Relaxed crystal structures

Ti3TaC4 (I4/mmm), relaxed in PBE:
{"group": "I4/mmm", "cell": {"a": 4.375, "c": 8.739}, "sites": [["Ta", "2a", 0, 0, 0], ["Ti", "2b", 0, 0, 0.5], ["Ti", "4d", 0, 0.5, 0.25], ["C", "4c", 0, 0.5, 0], ["C", "4e", 0, 0, 0.2513]]}

Hf3TaC4 (Pm-3m), relaxed in PBE:
{"group": "Pm-3m", "cell": {"a": 4.601}, "sites": [["Ta", "1a", 0, 0, 0], ["Hf", "3c", 0, 0.5, 0.5], ["C", "1b", 0.5, 0.5, 0.5], ["C", "3d", 0.5, 0, 0]]}

Ti3TaC4 (I4/mmm), relaxed in r2SCAN:
{"group": "I4/mmm", "cell": {"a": 4.367, "c": 17.451}, "sites": [["Ta", "4e", 0, 0, 0.1249], ["Ti", "4c", 0, 0.5, 0], ["Ti", "4d", 0, 0.5, 0.25], ["Ti", "4e", 0, 0, 0.3749], ["C", "2a", 0, 0, 0], ["C", "2b", 0, 0, 0.5], ["C", "4e", 0, 0, 0.2508], ["C", "8g", 0, 0.5, 0.1251]]}
